Relaxed structures: Ama2 Sr2GeSe4(010) on F-43m InP(110)

1 cell of Sr2GeSe4(010) on 3 of InP(110), with [001] along [1-1-2]; the film is strained by −1.0% and −3.1% in the plane and +1.9% along its normal. The learned potential PET-MAD placed the film on the substrate, for up to three pairs of terminations. DFT then relaxed up to 6 Å on each side of the interface, with the rest of the substrate held and the rest of the film rigid, and the same atoms of each slab alone.

The interface (8 Ge, 33 In, 33 P, 32 Se and 16 Sr atoms), relaxed in r2SCAN+rVV10:
122
Lattice="4.162 5.886 0 -8.3241 5.886 0 0 0 56" pbc="T T F"
P -2.083 4.235 6.508
P 2.079 4.235 6.508
P -2.083 10.121 6.508
In -4.165 5.468 7.169
In -0.003 5.468 7.169
In -4.165 11.354 7.169
In -2.078 2.93 8.728
In -6.24 8.816 8.728
In -2.078 8.816 8.728
P 0.002 1.466 8.828
P -4.16 7.352 8.828
P 0.002 7.352 8.828
P -2.08 4.383 10.862
P 2.082 4.383 10.862
In -4.16 5.865 10.922
In 0.002 5.865 10.922
P -2.08 10.269 10.862
In -4.16 11.752 10.922
P 0 1.472 12.968
In -2.081 2.943 12.968
In 2.081 2.943 12.968
P -4.162 7.357 12.968
P 0 7.357 12.968
In -2.081 8.829 12.968
In 0 0 15.049
P -6.243 4.414 15.049
P -2.081 4.415 15.049
P 2.081 4.415 15.049
In -4.162 5.886 15.049
In 0 5.886 15.049
P 0 1.472 17.13
In -2.081 2.943 17.13
In 2.081 2.943 17.13
P -4.162 7.357 17.13
P 0 7.357 17.13
In -2.081 8.829 17.13
In 0 0 19.211
P -6.243 4.414 19.211
P -2.081 4.415 19.211
P 2.081 4.415 19.211
In -4.162 5.886 19.211
In 0 5.886 19.211
P 0 1.472 21.292
In -2.081 2.943 21.292
In 2.081 2.943 21.292
P -4.162 7.357 21.292
P 0 7.357 21.292
In -2.081 8.829 21.292
P 2.051 4.452 23.323
In -4.136 11.72 23.313
P -2.09 4.394 23.386
In -4.148 5.898 23.372
In -0.047 5.926 23.416
P -2.05 10.271 23.416
P 0.009 1.436 25.352
In 2.039 2.973 25.363
In -2.06 2.907 25.471
P -4.157 7.424 25.456
P -0.024 7.349 25.568
In -2.062 8.893 25.592
In -3.985 5.549 27.153
In -4.282 11.585 27.279
P 2.024 4.263 27.525
In -0.097 5.613 27.463
P -2.086 4.088 27.68
P -6.237 4.478 27.741
Sr -5.974 7.655 29.065
Se -0.642 1.662 29.274
Se -3.176 6.88 29.541
Se 0.109 6.382 30.33
Sr -1.725 9.243 30.594
Ge 2.426 6.209 30.86
Se -5.245 9.845 31.143
Ge -3.889 6.099 31.688
Sr 0.01 3.659 31.81
Se -6.233 6.212 31.804
Se -3.114 3.915 31.883
Se -1.247 1.234 32.998
Se -2.882 7.588 33.233
Sr -4.135 10.45 34
Sr 0.142 7.671 34.093
Se 1.122 4.752 34.745
Se -5.444 4.277 34.845
Sr -3.929 6.452 36.069
Se -2.167 3.447 36.334
Se -7.333 7.074 36.341
Ge 0.178 3.393 36.422
Se -1.093 7.072 37.047
Ge -1.903 9.278 36.965
Se -4.248 9.335 37.052
Sr 2.316 6.45 37.313
Se 0.797 4.279 38.543
Se -5.122 4.755 38.639
Sr -2.067 4.649 39.382
Sr -6.227 7.593 39.386
Se -0.959 1.809 40.126
Se -3.363 7.22 40.226
Sr -1.848 9.395 41.45
Se -0.086 6.39 41.715
Se -5.252 10.017 41.722
Ge 2.259 6.336 41.803
Ge -3.984 6.335 42.346
Se -3.174 4.129 42.428
Se -6.33 6.392 42.433
Sr 0.235 3.507 42.694
Se -1.284 1.336 43.924
Se -3.041 7.697 44.02
Sr -4.019 10.594 44.73
Sr 0.003 7.538 44.756
Se 1.152 4.696 45.54
Se -5.284 4.292 45.586
Sr -4.208 6.745 46.818
Se -7.318 6.983 46.873
Se -2.121 3.226 47.083
Ge 0.237 3.249 47.188
Se -1.13 7.197 47.804
Ge -1.769 9.508 47.776
Se -4.111 9.514 47.898
Sr 2.395 6.149 47.965
Se 0.826 3.946 49.392
Se -4.983 5.011 49.39
Sr -1.993 4.903 49.514

The strained slab of Ama2 Sr2GeSe4(010) alone (8 Ge, 32 Se and 16 Sr atoms), relaxed in r2SCAN+rVV10:
56
Lattice="4.162 5.886 0 -8.3241 5.886 0 0 0 33.6" pbc="T T F"
Sr -6.148 7.845 6.654
Se -0.814 2.039 6.77
Se -3.341 6.872 6.782
Sr -1.798 9.1 8.196
Se 0.037 6.573 8.273
Ge 2.382 6.562 8.41
Se -5.293 10.133 8.388
Ge -3.944 6.184 8.986
Se -6.304 6.177 9.098
Sr -0.057 3.788 9.327
Se -3.181 4.023 9.281
Se -1.144 1.359 10.596
Se -3.026 7.642 10.633
Sr 0.116 7.654 11.446
Sr -4.18 10.482 11.429
Se 1.099 4.755 12.158
Se -5.468 4.279 12.258
Sr -3.952 6.455 13.482
Se -2.19 3.45 13.747
Ge 0.155 3.396 13.835
Se -7.356 7.077 13.754
Ge -1.926 9.281 14.377
Se -1.116 7.075 14.46
Se -4.272 9.338 14.465
Sr 2.292 6.453 14.726
Se 0.773 4.282 15.956
Se -5.145 4.757 16.052
Sr -2.091 4.652 16.795
Sr -6.25 7.596 16.798
Se -0.982 1.812 17.539
Se -3.387 7.222 17.639
Sr -1.871 9.398 18.863
Se -0.109 6.393 19.128
Se -5.275 10.02 19.135
Ge 2.236 6.339 19.216
Se -3.197 4.132 19.841
Ge -4.008 6.338 19.758
Se -6.353 6.395 19.846
Sr 0.211 3.51 20.107
Se -1.308 1.339 21.337
Se -3.064 7.7 21.433
Sr -4.043 10.596 22.142
Sr -0.02 7.541 22.169
Se -5.308 4.295 22.999
Se 1.129 4.699 22.953
Sr -4.231 6.747 24.23
Se -7.342 6.986 24.285
Se -2.144 3.229 24.496
Ge 0.213 3.251 24.601
Se -1.154 7.2 25.216
Ge -1.793 9.51 25.188
Se -4.134 9.516 25.311
Sr 2.372 6.151 25.378
Se 0.802 3.949 26.804
Se -5.006 5.014 26.803
Sr -2.017 4.906 26.927
